Relaxed point defects in YN (P63/mmc)

Each is one defect in a periodic cell, named by the atoms that it adds and removes. Nearby atoms may have rearranged, and its site needn't be the most stable one. Unless it was free, the lattice is the bulk crystal's, which may come from another functional.

One N vacancy (N29Y30), relaxed in r2SCAN:
59
Lattice="2.0093 -3.4802 -9.8094 2.0093 -10.4406 0 -12.0558 0 14.7141" pbc="T T T"
Y 2.005 -8.121 -8.583
N 2.008 -5.797 -8.585
Y 1.937 -12.799 -6.131
N 2.021 -8.103 -6.126
N -0.013 -4.632 -6.131
Y -0.004 -11.6 -3.675
N 0.004 -9.281 -3.676
Y -2.007 -8.118 -3.679
Y 2.005 -8.118 -3.679
N -2.006 -5.8 -3.679
Y -0.001 -4.639 -3.675
N 0.013 -2.31 -3.702
Y -2.015 -12.768 -1.225
N -0.007 -11.604 -1.226
Y -0.013 -9.289 -1.242
N -2.005 -8.123 -1.224
Y -2.002 -5.803 -1.228
N -4.015 -4.656 -1.228
N 0.003 -4.633 -1.225
Y -0.015 -2.325 -1.209
Y -4.009 -11.601 1.229
N -4.018 -9.281 1.227
Y -6.027 -8.123 1.228
Y -2.011 -8.115 1.22
N -6.04 -5.794 1.199
N -2.005 -5.8 1.232
Y -4.014 -4.639 1.234
N -4.018 -2.324 1.223
Y -2.013 -1.161 1.222
N 0.012 -9.272 1.25
Y -6.015 -12.752 3.679
N -4.02 -11.605 3.679
Y -4.023 -9.283 3.674
N -6.03 -8.119 3.679
N -2.012 -8.132 3.682
Y -6.011 -5.809 3.697
Y -2.004 -5.804 3.679
N -8.034 -4.638 3.665
N -4.012 -4.649 3.677
Y -4.021 -2.328 3.681
Y -8.041 -11.598 6.034
N -4.02 -9.283 6.136
Y -6.023 -8.126 6.128
N -6.028 -5.802 6.124
Y -8.039 -4.644 6.131
N -8.051 -2.313 6.148
Y -6.021 -1.156 6.128
N -8.039 -9.297 6.159
Y -8.037 -9.196 8.584
N -6.038 -8.115 8.584
Y -10.05 -5.786 8.583
Y -6.02 -5.8 8.583
N -8.025 -4.633 8.579
Y -7.964 -2.359 8.583
N -8.039 -9.296 11.018
N -10.048 -5.799 11.038
Y -10.045 -1.165 11.133
N -10.044 -8.117 13.502
Y -10.047 -5.781 13.472
